Relaxed structures: amorphous Zr45Ti30Bi20Hf5 oxide

A learned potential made each cell by melting and quenching, and DFT then relaxed it at 0 K.

A cell of the glass, with its volume free (Bi6Hf2O63Ti10Zr15), relaxed in r2SCAN+rVV10:
96
Lattice="10.87 0 0 0 10.87 0 0 0 10.87" pbc="T T T"
Ti 10.304 5.361 0.045
O 6.757 7.312 0.036
O 9.298 1.235 0.328
O 1.517 10.736 0.28
Hf 3.245 9.585 0.4
Ti 2.616 6.202 0.547
O 1.837 2.649 0.631
O 10.206 7.211 0.567
Bi 8.555 8.567 0.613
O 8.53 4.71 0.937
O 2.177 7.875 1.023
O 5.888 4.932 1.093
O 4.923 8.966 1.285
O 7.432 2.483 1.358
Bi 4.427 3.195 1.35
O 10.248 9.98 1.513
O 3.01 4.878 1.782
O 0.293 5.141 1.812
Bi 7.832 0.506 2.083
Zr 1.322 3.32 2.408
O 3.061 10.303 2.427
O 5.503 0.744 2.513
Zr 7.242 4.217 2.643
Zr 10.816 7.1 2.612
O 0.171 1.604 2.7
O 8.851 7.589 2.712
Zr 1.042 10.451 2.712
Ti 4.983 9.917 2.834
O 3.015 2.509 3.136
O 5.673 3.178 3.236
O 6.843 9.419 3.329
O 0.935 8.55 3.446
O 6.623 5.838 3.685
O 8.767 3.683 3.834
O 8.524 0.638 4.117
Hf 4.604 1.715 4.332
Zr 7.536 7.532 4.267
O 0.51 3.484 4.507
O 10.684 6.228 4.457
O 0.685 0.023 4.663
Zr 10.294 1.585 4.674
O 4.767 10.406 4.683
O 5.78 8.139 5.209
O 4.375 3.507 5.328
Zr 9.668 4.678 5.29
Zr 6.893 10.32 5.338
O 6.326 1.468 5.461
O 2.969 1.307 5.589
O 8.396 8.879 5.602
O 8.152 6.038 5.741
Bi 5.43 5.26 5.868
Bi 2.276 3.276 6.021
Bi 0.758 7.84 6.02
O 2.646 9.284 6.15
O 9.192 2.642 6.207
Ti 4.455 8.835 6.314
Ti 1.769 0.066 6.635
O 0.584 1.711 6.598
O 8.052 0.111 6.99
Zr 7.398 2.063 7.086
O 6.761 4.031 7.09
O 1.837 6.265 7.075
O 0.206 9.89 7.13
O 5.448 10.059 7.194
O 9.937 4.727 7.366
O 4.593 7.424 7.446
O 9.923 7.467 7.45
O 4.205 4.615 7.617
Zr 9.134 9.358 7.641
Zr 8.363 6.179 7.824
O 2.722 0.512 8.117
Zr 10.431 2.811 8.098
O 7.511 8.057 8.193
O 5.66 1.84 8.349
O 1.648 3.437 8.428
Zr 2.584 5.341 8.587
O 8.61 2.184 8.808
Ti 5.418 3.669 8.775
O 6.317 5.807 8.912
Ti 5.031 10.866 9.012
Zr 5.671 7.888 9.178
O 0.342 1.265 9.335
O 4.018 9.168 9.431
O 8.869 5.9 9.735
O 9.62 9.658 9.673
O 6.383 10.038 9.704
Zr 2.331 1.78 9.782
O 3.928 3.401 9.8
O 6.9 3.634 9.946
O 3.765 6.379 10.041
O 10.182 3.652 10.144
O 1.262 5.621 10.234
O 3.998 0.646 10.499
Ti 10.577 0.043 10.618
Ti 8.514 2.847 10.654
Ti 7.063 5.501 10.673

A cell of the glass, with its volume free (Bi8HfO66Ti10Zr16), relaxed in r2SCAN+rVV10:
101
Lattice="10.926 0 0 0 10.926 0 0 0 10.926" pbc="T T T"
O 2.304 5.288 0.047
Zr 1.042 6.941 0.071
O 7.9 1.081 0.193
Zr 6.307 10.499 0.229
O 2.433 2.141 0.453
O 7.946 6.673 0.468
Bi 0.623 3.564 0.733
Bi 4.836 2.97 0.798
O 4.781 6.132 0.821
O 5.756 8.49 0.872
O 4.726 0.76 1.1
Bi 2.641 0.12 1.278
O 10.759 1.371 1.312
O 9.148 9.512 1.259
O 9.261 4.521 1.386
O 10.314 7.187 1.671
Ti 6.126 6.959 1.911
O 1.972 7.353 1.891
Bi 8.433 2.33 2.062
O 6.679 10.508 2.246
Zr 3.269 5.779 2.3
O 1.443 4.611 2.445
Ti 8.898 6.061 2.427
O 0.892 9.884 2.427
O 6.307 2.52 2.564
O 3.909 3.793 2.558
O 6.937 5.279 2.605
O 7.653 7.683 2.928
Ti 0.569 8.215 3.03
O 2.248 1.336 3.065
O 4.843 7.086 3.183
Zr 8.245 9.694 3.19
O 9.196 0.584 3.358
Zr 0.287 0.655 3.486
Bi 5.344 0.734 3.837
O 0.149 2.695 3.825
Zr 2.217 3.396 3.98
Ti 6.507 4.073 4.018
O 9.599 5.619 3.967
O 9.965 8.807 4.036
O 8.121 3.393 4.289
O 3.205 5.321 4.312
O 1.361 7.981 4.623
O 7.1 10.737 4.758
O 5.399 2.767 4.918
Zr 10.05 3.942 5.084
Bi 6.001 7.549 5.139
O 0.853 10.657 5.197
O 1.064 4.478 5.397
O 6.257 5.347 5.4
O 2.855 2.192 5.574
Ti 10.745 8.813 5.892
O 4.354 10.742 5.858
Bi 2.339 6.239 6.048
O 9.602 1.996 6.089
Zr 2.399 0.337 6.342
Zr 8.159 0.508 6.405
O 10.478 7.101 6.434
O 9.251 9.755 6.428
O 4.625 7.042 6.635
Zr 4.618 2.94 6.755
O 7.444 7.228 6.855
O 9.947 4.321 7.13
O 6.389 1.495 7.155
O 3.379 4.524 7.172
O 0.76 9.184 7.521
O 6.871 9.918 7.46
O 1.038 1.257 7.719
Zr 6.045 5.862 7.74
O 3.743 1.46 7.847
Zr 10.328 2.504 7.996
O 6.089 3.843 7.965
O 3.084 9.994 7.97
Zr 5.086 10.76 7.953
Zr 10.169 6.109 8.143
Ti 7.649 8.46 8.248
O 8.763 1.147 8.367
O 1.298 6.072 8.564
O 8.096 5.466 8.77
O 9.277 7.854 8.86
Ti 1.692 9.364 9.037
Zr 7.212 2.37 9.095
Ti 2.833 4.934 9.07
O 4.333 5.998 9.088
O 6.319 7.458 9.078
O 1.027 3.379 9.185
Zr 2.324 1.866 9.285
O 3.693 3.386 9.507
O 5.833 1.043 9.628
O 9.252 3.256 9.672
O 4.968 9.643 9.715
O 1.635 0.011 10.058
O 2.653 8.077 10.078
O 7.882 9.365 10.083
Hf 4.668 7.677 10.244
O 10.246 5.994 10.3
O 0.14 8.682 10.391
Ti 8.411 4.87 10.459
Bi 9.835 0.076 10.721
O 6.952 3.784 10.674
Ti 9.138 8.022 10.843

A cell of the glass, with its volume free (Bi6Hf2O65Ti11Zr15), relaxed in r2SCAN+rVV10:
99
Lattice="10.9011 0 0 0 10.9011 0 0 0 10.9011" pbc="T T T"
Ti 1.341 4.614 0.162
O 0.689 8.103 0.391
O 5.541 10.161 0.428
O 8.381 2.378 0.509
Ti 7.202 3.728 0.523
O 9.912 10.54 0.657
O 2.072 10.441 0.757
O 3.84 8.063 1.032
O 3.867 1.355 1.094
O 2.731 3.607 1.078
O 0.027 3.694 1.076
Zr 9.916 6.697 1.085
O 8.397 5.171 1.153
O 5.43 5.977 1.458
Ti 2.175 7.396 1.629
O 0.874 5.891 1.828
Hf 4.036 10.191 1.835
Bi 7.477 0.033 1.869
Hf 0.369 9.849 2.006
O 6.676 3.484 2.251
O 9.986 8.358 2.404
Ti 3.026 2.264 2.568
O 1.947 8.808 2.777
Ti 4.927 6.918 2.909
O 5.595 0.363 2.996
O 3.066 6.359 2.956
Zr 0.286 4.31 3.08
Zr 7.865 4.912 3.19
O 9.576 6.075 3.237
O 2.914 0.431 3.261
O 4.867 8.781 3.26
O 1.394 2.716 3.393
O 7.724 9.398 3.412
O 10.894 0.221 3.502
O 7.975 1.347 3.592
O 4.261 3 3.562
O 6.926 6.737 3.59
O 9.464 3.546 3.762
Zr 6.116 2.379 4.086
Zr 8.824 7.879 4.083
O 4.769 5.866 4.484
Zr 9.71 1.634 4.685
O 1 5.343 4.731
O 6.862 4.148 4.837
Ti 2.893 5.814 4.875
Bi 5.902 9.88 4.87
Zr 2.015 10.9 5.057
O 10.049 8.751 5.42
O 5.517 1.336 5.633
O 2.696 7.324 5.634
O 3.854 10.11 5.701
Zr 6.331 6.14 5.79
O 8.266 6.676 5.772
O 0.153 0.511 6.03
O 10.715 3.139 6.085
O 2.636 1.447 6.238
O 8.443 1.481 6.202
O 3.206 4.629 6.347
O 5.388 7.894 6.302
Bi 10.49 5.241 6.354
O 1.649 9.49 6.646
Ti 10.672 9.551 6.871
Zr 3.539 8.483 7.133
Zr 4.41 0.958 7.264
Bi 0.765 1.956 7.627
O 6.077 5.371 7.594
O 9.39 10.543 7.744
O 1.104 5.533 7.848
O 6.374 0.616 8.031
Ti 8.147 1.278 7.979
O 4.443 2.853 8.136
Ti 2.948 4.852 8.079
O 4.501 9.969 8.228
O 7.434 3.024 8.263
O 3.276 6.667 8.324
O 10.619 8.24 8.343
O 7.758 8.864 8.534
Ti 5.978 3.889 8.718
O 9.761 2.147 8.784
Bi 7.758 6.777 8.993
O 2.435 8.786 9.132
O 3.054 1.017 9.248
Zr 1.202 7.144 9.3
O 0.474 10.766 9.314
Zr 6.226 9.904 9.393
O 1.894 3.663 9.504
O 4.2 4.688 9.63
O 5.841 7.721 9.636
Zr 9.456 9.613 9.655
Ti 2.142 10.43 9.84
O 7.98 0.1 9.872
O 6.64 5.14 10.13
O 10.842 5.776 10.28
Zr 3.751 2.648 10.38
O 5.774 2.823 10.502
Zr 4.654 6.442 10.585
O 8.802 7.836 10.687
Bi 10.303 1.798 10.844
O 2.492 6.219 10.81

A cell of the glass, with its volume free (Bi8Hf2O68Ti10Zr16), relaxed in r2SCAN+rVV10:
104
Lattice="10.9136 0 0 0 10.9136 0 0 0 10.9136" pbc="T T T"
O 9.397 1.191 0.005
O 5.82 2.713 0.2
O 1.907 3.935 0.409
Bi 3.658 5.777 0.55
O 7.524 9.969 0.503
Ti 7.031 4.353 0.593
Zr 7.308 1.12 0.7
Bi 0.492 10.891 0.814
Zr 6.888 8.071 0.935
O 0.589 7.007 1.049
O 7.83 5.931 1.124
O 2.729 10.162 1.054
Zr 9.916 5.754 1.2
O 5.131 9.204 1.426
Ti 4.232 0.241 1.589
O 10.505 3.928 1.599
O 5.5 4.826 1.614
O 3.385 1.884 1.779
O 7.712 3.063 1.769
Ti 4.889 3.024 2.007
O 5.886 1.199 2.238
O 3.249 7.206 2.194
O 8.571 8.076 2.262
O 0.528 1.548 2.4
O 8.618 0.46 2.506
Zr 1.557 3.43 2.502
O 3.395 4.303 2.458
O 0.134 9.539 2.574
O 6.152 7.338 2.844
Zr 1.282 7.632 2.905
Bi 9.401 2.522 3.066
O 1.254 5.645 3.322
Zr 4.377 8.569 3.296
O 9.39 5.775 3.368
Zr 9.052 9.653 3.445
O 4.433 10.605 3.508
Ti 7.762 6.753 3.629
O 5.3 3.086 3.817
O 2.429 8.908 3.971
O 0.139 3.758 4.166
Bi 4.617 5.269 4.183
Bi 1.437 0.007 4.306
Zr 5.997 1.073 4.346
O 2.29 2.546 4.392
O 6.884 5.387 4.653
Ti 10.766 5.551 4.72
O 7.308 10.362 4.698
O 0.193 7.406 4.809
O 8.216 8.023 4.795
O 4.621 7.582 5.036
O 10.355 10.035 5.014
O 7.628 2.34 5.076
O 10.743 1.691 5.526
Ti 1.102 2.988 5.662
O 4.697 1.174 5.775
O 3.502 4.518 5.96
O 9.394 5.028 6.001
Zr 7.572 4.163 6.12
Ti 7.431 9.095 6.299
O 0.887 4.8 6.444
O 1.665 10.216 6.385
Bi 8.978 0.872 6.457
Zr 0.249 8.647 6.563
Zr 4.005 2.683 6.839
O 2.083 7.483 6.805
Bi 4.001 8.523 6.879
O 6.533 7.758 7.03
O 2.048 1.992 7.069
O 5.826 3.789 7.103
O 9.06 9.224 7.081
O 6.59 10.513 7.292
Hf 2.595 5.621 7.498
O 8.339 2.715 7.719
O 10.496 7.164 7.875
O 7.834 5.395 7.979
O 4.32 6.652 8.011
Zr 9.938 5.29 8.134
Zr 1.608 0.245 8.272
O 10.238 0.817 8.321
O 4.92 1.774 8.445
O 3.161 3.884 8.579
O 0.732 9.309 8.579
Zr 6.316 6.722 8.819
O 3.377 10.375 8.848
Ti 5.599 0.058 8.855
Zr 6.464 3.097 8.96
O 10.708 3.489 9.012
O 1.305 5.575 9.048
O 5.505 9.095 9.113
Ti 9.435 2.198 9.359
O 7.179 1.043 9.479
Bi 8.729 9.645 9.525
Ti 1.666 3.458 9.639
O 1.561 1.622 9.826
O 6.016 4.905 9.849
Hf 0.554 7.523 9.813
O 7.704 7.723 9.922
O 9.924 6.001 10.114
O 8.181 3.457 10.167
O 2.516 7.758 10.225
Zr 3.989 9.057 10.502
O 10.282 8.943 10.748
O 5.037 0.211 10.796
O 5.231 7.231 10.759

A cell of the glass, with its volume free (Bi6Hf2O63Ti10Zr15), relaxed in r2SCAN+rVV10:
96
Lattice="10.839 0 0 0 10.839 0 0 0 10.839" pbc="T T T"
O 6.854 1.477 0.029
Ti 5.559 3.04 0.707
O 7.199 3.966 0.716
O 8.176 6.603 0.805
O 9.78 4.287 0.857
O 7.972 9.62 1.029
Ti 3.225 5.537 1.3
Zr 6.32 0.007 1.372
O 9.381 1.835 1.415
O 4.861 4.704 1.438
Ti 0.363 3.291 1.476
O 1.806 4.431 1.507
O 5.892 7.498 1.468
O 1.194 1.61 1.937
O 5.157 1.698 1.939
Bi 9.841 10.42 1.868
Zr 6.868 5.773 2.122
O 4.582 9.961 2.079
O 3.11 6.769 2.638
O 10.207 8.403 2.858
O 7.647 0.283 3.051
Zr 4.759 8.077 3.082
O 10.686 3.366 3.342
O 6.508 4.056 3.492
Bi 8.481 2.325 3.584
O 8.463 6.348 3.615
O 2.157 10.509 3.71
Zr 4.195 0.341 3.755
O 5.842 6.601 3.838
O 3.353 2.17 3.875
Zr 1.355 1.705 4.01
O 10.196 0.886 4.169
Ti 9.657 7.739 4.347
O 5.595 9.503 4.296
Ti 5.017 3.276 4.419
O 3.757 4.698 4.472
O 5.755 1.394 4.629
O 0.53 5.924 4.659
Zr 2.586 6.202 4.692
O 3.258 8.139 4.722
Ti 10.708 4.238 5.117
O 8.536 9.089 5.121
Zr 7.033 10.57 5.126
Bi 7.232 5.605 5.309
Ti 2.052 9.483 5.33
O 1.27 3.191 5.419
O 8.829 3.837 5.494
O 0.556 8.349 5.458
O 3.689 10.575 5.715
O 8.31 1.301 5.833
O 1.221 0.533 5.883
O 5.761 3.757 5.956
Ti 10.166 0.704 6.12
O 9.263 6.903 6.266
O 3.67 2.234 6.706
O 2.376 6.447 6.774
O 10.777 4.707 6.931
Zr 0.314 6.698 7.009
O 6.68 7.336 6.974
O 6.931 10.059 7.1
Ti 3.019 0.678 7.185
O 10.272 2.189 7.187
O 9.905 10.21 7.303
Hf 8.242 2.866 7.393
Zr 8.429 8.528 7.398
O 2.161 9.481 7.4
O 6.422 1.905 7.712
Zr 4.926 3.307 7.867
O 4.748 5.38 7.91
O 7.08 4.388 8.123
Ti 6.476 6.179 8.344
O 4.392 0.235 8.446
Zr 0.66 3.315 8.43
O 10.552 8.038 8.444
O 1.555 1.091 8.505
O 2.697 3.767 8.51
Zr 2.899 5.702 8.681
Zr 0.6 9.85 8.764
Zr 6.806 0.275 8.905
O 0.883 5.618 8.898
O 8.506 1.536 9.001
O 8.185 6.871 9.025
Bi 4.033 9.028 8.961
O 9.475 3.946 9.127
O 8.074 9.441 9.227
O 5.694 7.149 9.658
O 4.811 3.007 9.951
O 2.317 9.525 10.049
Bi 9.874 5.964 10.277
O 0.638 2.714 10.424
O 5.758 9.854 10.364
O 3.117 6.363 10.561
Zr 7.217 8.108 10.628
O 0.131 10.669 10.596
Hf 8.62 2.759 10.683
Bi 2.026 0.944 10.761

A cell of the glass, with its volume free (Bi8HfO68Ti11Zr16), relaxed in r2SCAN+rVV10:
104
Lattice="11.1255 0 0 0 11.1255 0 0 0 11.1255" pbc="T T T"
Ti 8.961 6.041 0.14
Zr 3.784 6.24 0.613
O 6.917 1.137 0.702
Ti 6.907 8.057 0.655
O 5.899 3.578 0.845
O 1.74 6.776 0.833
O 5.945 9.582 0.932
Zr 8.84 0.4 1.003
O 4.305 1.25 1.218
O 10.843 0.667 1.383
O 3.347 4.428 1.386
O 8.593 7.471 1.397
Ti 0.98 1.938 1.457
O 0.13 3.446 1.645
O 9.004 5.094 1.77
Zr 1.839 8.7 1.781
O 3.685 7.79 2.082
Bi 0.299 5.621 2.336
O 6.36 7.23 2.304
O 2.604 10.508 2.335
O 8.4 2.337 2.375
Zr 6.463 2.827 2.601
O 8.323 10.451 2.719
Ti 3.519 0.845 2.807
O 2.12 2.021 2.999
O 0.413 8.046 2.979
Zr 8.055 6.313 3.093
Bi 5.192 8.58 3.526
O 4.604 2.492 3.664
O 6.876 4.542 3.659
Bi 9.866 2.893 3.813
O 1.762 5.149 3.957
O 6.674 1.047 4.083
O 9.996 5.748 4.139
O 8.634 7.96 4.151
Ti 8.112 10.826 4.413
Zr 2.794 3.508 4.51
O 3.992 0.108 4.561
O 9.451 0.969 4.605
O 4.181 5.146 4.767
O 3.326 8.299 4.799
Zr 10.675 8.289 4.845
O 6.216 7.075 4.865
Ti 5.328 1.453 5.261
O 0.844 9.824 5.321
O 1.16 2.57 5.468
Hf 2.751 6.472 5.491
O 8.876 3.746 5.559
Zr 6.012 5.074 5.606
O 6.734 9.809 5.59
O 9.319 9.782 5.622
O 0.893 7.033 5.713
Zr 2.752 10.136 5.794
O 6.338 3 6.024
O 3.749 2.46 6.093
Zr 7.813 7.947 6.052
Bi 10.571 5.329 6.267
O 9.675 7.261 6.468
Bi 10.459 0.274 6.632
O 2.267 4.606 6.57
O 7.292 6.067 6.896
O 5.451 0.816 7.004
Ti 1.896 2.303 7.15
Ti 8.206 2.961 7.114
O 4.094 9.589 7.147
O 2.133 0.451 7.176
O 8.557 1.252 7.17
O 4.917 4.717 7.418
O 3.347 6.835 7.403
Zr 6.098 10.049 7.652
Zr 5.002 2.712 7.874
O 7.936 9.038 7.86
O 9.456 3.951 8.091
O 0.44 2.181 8.235
Ti 3.004 5.15 8.237
O 6.914 3.171 8.529
O 5.533 8.163 8.531
O 1.755 8.835 8.458
O 3.061 3.058 8.577
Ti 3.645 8.518 8.737
O 10.365 10.456 8.686
O 1.343 5.481 8.945
Bi 6.399 6.172 9.062
O 10.348 7.887 9.302
Ti 9.125 9.151 9.316
O 6.554 10.904 9.363
Bi 1.345 10.668 9.503
Bi 10.643 3.415 9.761
O 5.147 2.009 9.915
O 3.807 10.091 9.86
O 4.049 4.871 10.011
Zr 0.969 7.217 9.995
O 3.165 7.283 10.019
O 7.907 7.433 10.154
O 7.997 4.707 10.437
Zr 7.197 2.798 10.515
O 9.083 1.99 10.56
O 10.693 5.857 10.906
Zr 5.325 11.091 10.881
Zr 3.751 3.117 11.046
O 8.747 9.917 10.969
O 1.947 2.113 11.058
O 5.638 6.867 11.113
O 1.08 9.159 11.107
